Relaxed structures: amorphous Zr67W28Si5

A learned potential made each cell by melting and quenching, and DFT then relaxed it at 0 K.

A cell of the glass, with its volume free (5 Si, 28 W and 67 Zr atoms), relaxed in r2SCAN:
100
Lattice="12.7533 0 0 0 12.7533 0 0 0 12.7533" pbc="T T T"
Zr 7.244 8.965 0.095
Zr 11.609 9.729 0.141
Zr 8.707 12.076 0.327
Zr 2.804 6.531 0.571
Zr 12.448 6.861 0.644
W 2.026 3.848 0.845
Zr 3.814 1.592 1.049
W 7.913 6.358 1.079
Zr 1.661 9.436 1.286
W 9.42 4.134 1.376
Zr 0.888 1.377 1.707
Zr 7.589 2.298 1.745
Zr 5.05 4.665 1.779
W 5.938 0.187 2.097
Zr 4.912 8.015 2.148
W 11.098 11.47 2.091
Zr 10.575 1.388 2.21
Zr 12.393 4.154 2.28
Zr 9.364 9.323 2.391
Zr 3.79 11.296 2.547
W 6.602 10.287 2.638
Zr 10.279 6.376 2.935
Zr 8.371 12.155 3.313
Zr 12.314 8.768 3.358
Zr 0.855 11.726 3.41
Zr 1.716 6.438 3.474
Zr 2.383 3.565 3.683
Zr 7.384 4.808 3.801
W 2.466 9.098 3.828
W 9.979 3.629 3.952
Zr 7.423 7.584 4.035
Zr 5.8 2.297 4.06
Zr 3.024 0.977 4.525
W 12.157 1.764 4.622
W 4.981 9.342 4.688
Zr 4.526 6.242 4.836
Zr 10.884 11.44 4.827
Zr 12.419 4.826 5.041
Si 10.038 8.429 4.998
Zr 5.711 12.181 4.972
Zr 8.93 1.431 5.21
Zr 7.849 10.05 5.527
W 2.877 11.213 5.527
Si 0.553 10.059 5.621
Zr 9.679 5.729 5.969
Zr 2.71 8.221 6.324
W 0.666 12.494 6.323
Zr 4.292 3.52 6.395
W 7.726 3.517 6.417
W 2.006 5.402 6.426
Zr 12.321 7.644 6.519
Zr 0.973 2.582 6.748
W 10.699 3.224 6.712
W 6.329 1.352 6.842
W 5.761 8.158 6.865
W 8.512 12.254 7.106
W 11.162 0.73 7.162
Zr 6.805 5.825 7.256
Zr 5.048 10.682 7.444
Zr 3.511 0.638 7.714
Zr 9.067 8.032 7.66
Zr 11.027 10.572 7.738
W 12.357 5.124 7.965
W 4.12 6.054 7.957
Zr 1.463 10.325 8.245
W 7.854 10.264 8.434
Zr 8.672 2.029 8.558
W 1.402 6.853 8.67
Zr 9.375 4.863 8.938
Zr 5.731 2.991 9.045
Zr 2.354 3.705 9.014
W 3.432 8.622 9.071
Zr 0.74 0.281 9.333
Zr 11.772 2.725 9.456
Zr 6.781 12.446 9.62
Zr 6.002 8.568 9.823
Zr 10.064 12.603 9.777
Si 5.826 5.642 9.928
Zr 11.389 7.555 9.927
Zr 3.874 11.218 10.09
Si 12.133 10.668 10.285
W 3.486 6.547 10.541
Zr 8.25 7.008 10.547
W 3.815 1.204 10.651
Zr 9.35 9.9 10.744
Zr 0.852 5.234 11.04
Zr 1.279 8.646 11.096
W 1.646 2.058 11.557
Zr 9.281 2.171 11.732
Zr 4.112 3.983 11.652
Zr 7.363 4.329 11.813
Zr 10.385 5.189 11.789
Zr 6.317 1.506 11.872
Zr 4.045 9.026 12.151
Zr 1.909 11.881 12.186
Zr 11.775 12.732 12.23
W 5.679 6.558 12.359
Zr 12.024 2.919 12.469
Zr 5.468 11.552 12.632
Si 9.79 7.73 12.677

A cell of the glass, with its volume free (5 Si, 28 W and 67 Zr atoms), relaxed in r2SCAN:
100
Lattice="12.7647 0 0 0 12.7647 0 0 0 12.7647" pbc="T T T"
W 11.472 5.823 0.069
W 1.861 10.789 0.142
Zr 10.037 1.071 0.333
W 3.708 6.408 0.436
Zr 1.107 7.846 0.445
Zr 6.508 5.144 0.485
Zr 7.118 12.075 0.501
Zr 0.635 1.181 0.614
Zr 1.392 4.465 0.859
Zr 7.264 8.971 0.872
W 12.174 10.936 0.96
W 3.718 8.841 1.416
Zr 10.718 8.503 1.676
Zr 11.244 3.688 1.752
Zr 9.029 6.084 2.047
W 8.363 3.178 2.093
W 2.81 1.671 2.15
W 12.349 6.382 2.538
Zr 3.412 11.554 2.465
W 8.177 0.663 2.644
Zr 5.657 1.605 2.636
Zr 4.331 4.283 2.634
Zr 9.558 11.102 2.674
Zr 5.691 7.19 2.81
Zr 0.871 9.355 2.896
Zr 2.431 6.552 3.016
Zr 0.502 12.469 3.11
Zr 6.33 10.364 3.214
Si 8.347 8.463 3.281
Zr 10.715 1.453 3.418
Zr 1.015 3.009 3.662
W 6.687 4.651 4.115
W 3.542 8.966 4.073
W 9.282 4.524 4.238
W 11.853 4.755 4.585
Zr 10.589 7.299 4.62
Zr 3.153 1.036 4.958
Zr 11.595 10.366 4.981
Si 4.35 11.182 4.989
Zr 6.532 12.624 5.16
Zr 8.269 2.347 5.296
W 3.514 3.837 5.289
Si 1.495 5.338 5.317
Zr 1.733 10.971 5.419
W 5.632 2.598 5.537
Zr 4.201 6.603 5.481
Zr 7.496 6.885 5.501
Zr 9.525 12.431 5.597
Zr 0.912 7.913 5.722
Zr 8.697 9.685 5.656
Zr 12.471 0.433 5.989
W 11.005 2.776 6.065
Zr 5.718 9.24 6.325
Zr 1.022 3.095 6.802
Zr 9.374 4.896 7.121
W 12.301 5.609 7.167
Zr 10.853 8.023 7.343
Zr 5.863 4.761 7.39
Si 1.997 0.225 7.465
Zr 4.604 12.236 7.494
Zr 2.945 9.243 7.722
Zr 2.617 5.912 7.756
W 10.022 10.896 7.996
Zr 7.368 11.366 7.966
Zr 6.924 1.781 8.093
Zr 3.665 2.56 8.055
Zr 10.295 1.007 8.175
Zr 0.04 10.908 8.18
Si 11.38 3.529 8.505
W 5.152 7.399 8.511
Zr 7.938 7.964 8.504
W 0.271 1.424 8.889
W 0.867 4.401 9.24
Zr 0.461 7.575 9.222
W 5.097 9.92 9.277
W 10.578 9.264 9.817
Zr 10.701 5.8 9.878
Zr 9.088 2.854 10.04
Zr 2.491 11.893 10.044
Zr 7.244 5.156 10.114
W 5.394 2.886 10.18
Zr 5.581 0.056 10.292
Zr 3.905 5.283 10.347
Zr 8.849 12.528 10.387
Zr 2.131 2.418 10.762
Zr 2.956 8.474 10.785
Zr 7.471 9.951 10.785
W 0.526 10.001 10.897
Zr 12.115 12.539 10.899
Zr 11.949 3.158 11.293
W 1.003 5.752 11.318
Zr 5.674 7.587 11.444
W 11.591 8.094 11.695
Zr 8.818 7.208 11.781
Zr 4.685 10.579 12.258
Zr 9.962 10.57 12.298
Zr 7.099 2.201 12.371
W 9.29 4.209 12.406
Zr 3.786 0.522 12.656
Zr 4.119 3.411 12.673

A cell of the glass, with its volume free (5 Si, 28 W and 67 Zr atoms), relaxed in r2SCAN:
100
Lattice="12.7618 0 0 0 12.7618 0 0 0 12.7618" pbc="T T T"
W 7.434 1.378 0.134
Zr 8.399 3.961 0.177
Zr 11.399 5.406 0.346
Zr 3.597 0.515 0.645
Zr 9.144 7.284 0.702
Zr 12.006 8.733 0.833
W 9.473 10.282 1.058
Si 7.285 11.636 1.073
Zr 4.546 10.461 1.186
Zr 1.429 11.16 1.171
W 2.696 3.068 1.277
Zr 1.442 6.026 1.339
Zr 9.684 0.433 1.554
Zr 5.414 2.734 1.64
Zr 0.238 1.084 1.937
Zr 10.776 3.164 2.039
Zr 4.314 7.488 2.084
Zr 7.008 9.031 2.224
Zr 6.577 5.371 2.407
W 11.572 11.167 2.572
W 3.577 4.786 2.964
W 9.306 5.286 3.052
Zr 5.79 12.732 3.123
Zr 1.337 9.24 3.159
Zr 8.062 2.455 3.307
Zr 11.762 6.401 3.344
Zr 0.698 3.993 3.43
Zr 9.966 8.768 3.43
W 3.334 11.516 3.607
Zr 3.052 1.6 3.703
Zr 8.447 11.448 3.799
W 10.951 0.883 4.054
W 7.777 7.097 4.086
Zr 2.105 6.756 4.336
W 5.25 3.416 4.355
Zr 4.822 9.485 4.593
Zr 0.934 11.894 4.743
Si 0.501 1.856 4.971
W 10.934 11.188 4.974
Zr 5.152 6.469 5.128
Zr 10.661 3.632 5.291
W 12.259 8.72 5.294
Zr 7.608 4.582 5.374
Zr 5.744 1.482 5.868
Zr 2.772 4.268 5.866
Zr 9.94 6.899 5.982
Zr 7.641 8.934 6.04
Zr 8.961 0.93 6.077
W 0.035 6.235 6.167
Zr 2.004 9.068 6.334
Zr 6.792 11.558 6.51
Zr 3.834 11.755 6.513
Zr 11.913 0.593 6.911
Si 12.511 10.712 6.931
Zr 2.476 1.513 6.986
W 3.341 6.59 7.19
Zr 0.218 3.546 7.294
Zr 9.758 10.66 7.338
Zr 5.244 4.061 7.524
Zr 4.947 8.871 7.721
Zr 8.485 3.576 7.943
Zr 7.158 6.411 7.867
W 10.98 5.559 8.006
Zr 12.075 8.465 8.267
W 1.19 6.17 8.528
Si 9.376 7.992 8.524
Zr 6.11 1.16 8.741
Zr 1.54 11.603 8.662
W 10.635 2.268 8.838
W 8.866 0.245 9.039
Si 4.517 11.218 9.231
W 0.387 1.642 9.338
Zr 2.708 3.805 9.345
Zr 7.375 10.45 9.281
Zr 2.294 8.7 9.506
Zr 11.333 12.008 9.709
Zr 4.462 6.411 9.766
Zr 3.308 0.859 9.962
W 6.675 4.548 10.031
Zr 12.157 4.344 10.162
W 7.399 7.869 10.233
Zr 9.293 5.741 10.407
W 8.061 2.332 10.521
Zr 12.294 7.325 10.927
Zr 10.081 9.399 10.939
W 1.788 5.971 11.03
Zr 4.967 9.13 11.107
W 0.342 10.134 11.168
W 2.965 11.059 11.396
Zr 5.187 2.72 11.473
Zr 5.845 12.27 11.47
Zr 0.867 0.289 11.63
W 8.824 12.152 11.631
Zr 10.724 1.835 11.69
Zr 1.062 3.293 12.175
W 7.494 9.683 12.159
Zr 6.501 6.539 12.317
Zr 3.915 5.287 12.65
Zr 2.309 8.438 12.569
W 11.457 11.637 12.636

A cell of the glass, with its volume free (5 Si, 28 W and 67 Zr atoms), relaxed in r2SCAN:
100
Lattice="12.7471 0 0 0 12.7471 0 0 0 12.7471" pbc="T T T"
W 11.706 4.532 0.036
Zr 6.943 6.036 0.1
W 4.177 5.639 0.195
Zr 10.016 6.969 0.225
W 1.647 5.051 0.406
Zr 5.916 3.026 0.603
Zr 6.702 12.633 0.609
Zr 0.705 2.083 0.969
Zr 11.637 12.345 0.959
Zr 3.499 0.444 1.115
Zr 5.081 8.432 1.056
Zr 9.668 1.817 1.178
Si 12.376 6.408 1.792
W 7.845 8.449 1.758
Zr 12.725 9.253 1.806
W 2.799 10.057 1.86
Zr 9.132 10.874 1.861
W 3.316 3.579 1.959
W 8.088 6.085 2.544
Zr 2.302 6.999 2.584
Zr 10.528 4.586 2.676
W 1.026 12.066 2.676
Zr 5.208 5.816 2.804
Zr 7.568 3.491 2.944
Zr 6.088 10.748 2.917
Zr 10.24 8.135 3.112
Zr 0.847 4.314 3.216
Zr 5.187 1.64 3.412
W 2.267 1.735 3.602
Zr 8.131 0.435 3.655
Zr 11.943 1.645 3.719
W 4.093 9.045 3.756
Zr 3.572 11.852 4.042
Zr 11.272 11.415 4.201
W 12.266 6.813 4.391
Zr 6.731 7.806 4.521
Zr 1.082 9.508 4.493
Zr 3.732 4.142 4.853
Zr 8.402 10.341 4.924
Zr 9.276 6.001 5.102
Zr 9.408 2.883 5.272
W 6.521 5.031 5.285
W 1.084 12.66 5.26
W 11.733 4.148 5.483
Zr 3.593 7.301 5.627
W 6.638 2.437 5.686
W 1.145 5.682 5.845
W 6.25 12.558 5.786
Zr 10.837 8.854 6.038
Zr 3.834 1.193 6.234
Zr 5.599 9.791 6.275
Zr 9.426 0.053 6.419
Zr 1.331 2.858 6.405
W 11.959 1.207 6.599
Zr 2.776 10.547 6.719
Zr 0.801 8.155 7.204
Zr 8.253 8.16 7.369
Zr 12.221 11.188 7.351
Zr 10.904 6.258 7.452
Zr 4.913 3.87 7.578
Zr 7.902 4.733 7.736
Zr 5.61 6.746 7.711
W 7.514 11.51 7.787
Si 1.732 0.181 7.874
W 2.72 5.882 7.857
Zr 10.706 3.285 8.097
Zr 6.938 1.684 8.487
Zr 4.564 12.106 8.618
W 3.62 8.55 8.725
W 0.038 1.698 9.088
Zr 2.853 2.57 9.117
Zr 9.703 0.636 9.214
Zr 0.242 5.022 9.162
Zr 6.273 9.546 9.283
Zr 9.379 10.356 9.373
Zr 11.513 8.265 9.51
Zr 1.617 10.24 9.578
Si 1.511 7.49 9.676
Si 8.755 3.512 10.05
Zr 8.448 6.963 10.222
W 10.552 5.364 10.384
Zr 11.902 12.01 10.421
W 7.053 12.084 10.416
Zr 6.041 4.146 10.546
Zr 2.994 5.356 10.497
Zr 5.283 7.37 10.798
Zr 1.871 0.57 10.999
Zr 5.024 1.191 11.019
Zr 11.055 2.302 11.232
Si 0.96 3.291 11.183
W 7.905 1.731 11.543
Zr 4.41 10.742 11.598
W 9.331 12.263 11.896
Zr 0.096 7.167 11.954
Zr 7.556 9.658 12.066
W 3.271 2.944 12.16
Zr 2.684 8.154 12.152
Zr 10.742 9.809 12.193
Zr 1.317 10.933 12.544
W 9.007 4.218 12.601

A cell of the glass, with its volume free (5 Si, 28 W and 67 Zr atoms), relaxed in r2SCAN:
100
Lattice="12.7553 0 0 0 12.7553 0 0 0 12.7553" pbc="T T T"
Zr 2.153 12.612 0.119
Zr 7.865 5.076 0.166
Zr 2.326 5.594 0.36
Zr 6.153 8.961 0.426
Zr 6.634 12.015 0.375
W 5.18 6.405 0.496
Zr 7.171 2.196 0.87
Zr 12.42 7.358 0.917
Zr 10.248 3.312 1.024
Zr 11.328 10.507 1.041
W 4.888 3.964 1.119
Zr 12.404 0.907 1.231
W 4.426 1.281 1.195
Zr 8.898 7.936 1.296
Zr 4.114 11.005 1.681
W 2.392 2.896 1.877
Zr 3.387 8.09 1.901
Zr 8.715 10.933 2.241
W 10.555 5.935 2.438
Zr 1.147 10.282 2.733
Zr 0.281 4.512 2.83
Zr 9.342 1.212 3.091
Zr 8.013 4.221 3.138
Zr 5.893 6.359 3.127
Zr 2.648 0.562 3.229
W 3.214 5.444 3.16
W 0.949 7.288 3.308
Zr 6.271 9.524 3.517
W 11.215 11.815 3.639
Zr 5.951 12.751 3.612
Zr 5.115 3.127 3.699
Zr 11.015 9.018 3.728
Zr 12.455 1.728 3.79
W 10.323 3.795 4.236
Zr 8.703 7.253 4.269
W 3.36 10.859 4.429
W 2.402 3.288 4.69
W 11.753 6.359 4.79
Zr 3.582 8.176 4.919
Zr 8.311 11.505 5.079
Zr 0.626 12.055 5.323
W 1.622 5.888 5.386
Si 6.178 7.619 5.474
W 3.902 0.138 5.721
Zr 8.141 2.305 5.725
W 4.242 5.488 5.761
Zr 0.648 8.775 5.759
Zr 10.547 0.854 6.026
Zr 12.502 3.588 6.033
Zr 6.894 4.934 6.107
W 10.674 10.849 6.279
Si 6.36 0.356 6.366
Zr 9.659 5.634 6.5
Zr 5.604 10.333 6.461
Zr 4.753 2.646 6.575
W 10.824 8.309 6.701
Zr 1.848 1.544 6.976
Zr 8.259 8.843 7.006
Zr 2.584 10.884 7.243
W 2.353 4.361 7.414
Zr 12.407 5.947 7.706
W 12.699 10.604 7.785
W 7.904 11.867 7.865
Zr 2.6 7.343 7.967
Zr 5.869 7.365 8.084
Zr 10.286 3.332 8.206
Zr 12.261 0.482 8.447
W 4.859 4.981 8.43
Zr 4.841 12.489 8.609
Zr 6.843 2.199 8.737
Si 12.337 8.364 8.852
Si 4.231 9.5 8.901
Zr 10.157 10.392 9.08
W 3.647 2.774 9.21
Zr 7.853 4.951 9.334
Zr 9.916 7.228 9.283
Zr 9.668 0.834 9.438
Zr 0.508 3.474 9.354
Zr 6.795 9.886 9.617
Zr 2.059 0.395 9.93
Si 2.793 5.161 10.003
Zr 1.617 9.827 9.96
W 7.402 12.542 10.396
Zr 0.486 6.609 10.71
W 10.648 4.479 10.766
Zr 4.043 7.537 10.887
W 8.528 2.766 11.124
Zr 7.43 7.327 11.082
Zr 5.034 1.325 11.232
Zr 5.357 4.425 11.159
Zr 12.028 1.929 11.302
W 11.403 8.832 11.332
Zr 12.178 11.679 11.309
Zr 4.364 10.921 11.358
Zr 2.415 2.857 11.842
Zr 8.9 10.154 11.853
W 10.232 6.572 12.096
Zr 9.612 0.383 12.609
W 12.417 4.561 12.626
Zr 1.682 9.342 12.608

A cell of the glass, with its volume free (5 Si, 28 W and 67 Zr atoms), relaxed in r2SCAN:
100
Lattice="12.7539 0 0 0 12.7539 0 0 0 12.7539" pbc="T T T"
Zr 7.081 0.939 0.051
Zr 4.922 5.921 0.376
Si 4.873 12.144 0.455
Zr 12.652 7.542 0.793
Zr 2.019 0.133 0.878
Zr 7.876 5.492 1.201
W 10.854 5.05 1.409
Zr 6.216 3.21 1.612
Zr 3.203 3.696 1.557
Si 8.451 9.528 1.625
Zr 12.265 2.563 1.682
W 0.743 5.001 1.694
W 1.453 9.883 1.751
Zr 9.235 12.222 1.82
Zr 9.351 2.563 2.115
Zr 2.913 7.142 2.086
W 3.87 10.54 2.228
Zr 12.153 12.269 2.209
Zr 6.222 7.998 2.429
Zr 9.77 7.343 2.538
Zr 4.348 0.947 2.592
Zr 6.533 11.228 2.65
W 5.352 5.403 3.13
Zr 11.563 9.616 3.082
W 1.814 1.849 3.198
Zr 0.19 6.987 3.808
Zr 7.077 1.242 3.914
Zr 1.635 11.984 4.02
Zr 11.011 4.556 4.077
Zr 7.896 4.263 4.173
Zr 2.481 9.106 4.267
W 8.458 9.39 4.27
Zr 1.66 4.28 4.468
W 7.768 6.999 4.62
Zr 10.31 11.735 4.665
W 9.577 1.739 4.798
Zr 4.789 3.297 4.817
Zr 12.295 1.542 4.895
Zr 4.465 11.842 4.909
Zr 3.75 6.523 5.123
Zr 5.603 9.167 5.065
Zr 10.638 7.887 5.744
Zr 0.017 10.313 6.032
Zr 7.581 11.737 5.974
Zr 2.667 1.596 6.086
W 12.231 5.296 6.362
Zr 6.212 5.408 6.607
Si 5.473 0.786 6.688
Zr 7.622 2.615 6.713
W 10.448 3.48 6.737
W 9.004 5.691 6.685
Zr 3.016 10.019 6.917
Zr 1.038 7.38 6.959
W 0.3 2.863 7.194
Zr 7.868 8.568 7.192
W 10.063 10.516 7.157
Zr 2.948 4.624 7.296
Zr 10.05 0.588 7.519
Zr 0.503 0.053 7.739
Zr 5.011 7.783 7.786
W 5.69 10.716 7.794
Si 11.823 8.905 8.197
Zr 4.887 2.749 8.508
Zr 10.808 6.11 8.677
Zr 3.613 12.507 8.783
W 8.174 11.13 8.878
Zr 6.765 0.814 9.128
Si 4.997 5.388 9.137
W 2.118 2.196 9.184
Zr 9.028 3.503 9.206
Zr 0.728 4.727 9.273
Zr 1.392 10.154 9.35
Zr 7.564 6.306 9.494
Zr 2.621 7.022 9.457
Zr 9.536 8.783 9.739
Zr 11.81 1.99 9.784
W 4.109 9.611 9.803
Zr 11.346 11.324 9.84
W 6.69 9.114 9.976
W 1.248 0.109 10.648
W 3.338 4.233 10.613
Zr 12.623 7.956 10.646
Zr 9.142 0.554 10.655
W 5.734 11.651 10.746
W 4.989 7.218 10.859
Zr 6.423 3.895 11.222
Zr 4.101 1.51 11.521
W 3.096 11.193 11.648
Zr 12.084 5.003 11.672
Zr 9.835 6.596 11.841
Zr 1.294 2.779 12.002
W 2.492 8.546 12.03
Zr 8.118 10.82 11.971
Zr 9.563 3.287 12.1
W 1.988 5.928 12.155
W 0.538 10.608 12.19
Zr 11.509 0.255 12.411
W 7.518 7.909 12.361
Zr 5.235 9.458 12.685
Zr 10.679 9.746 12.724
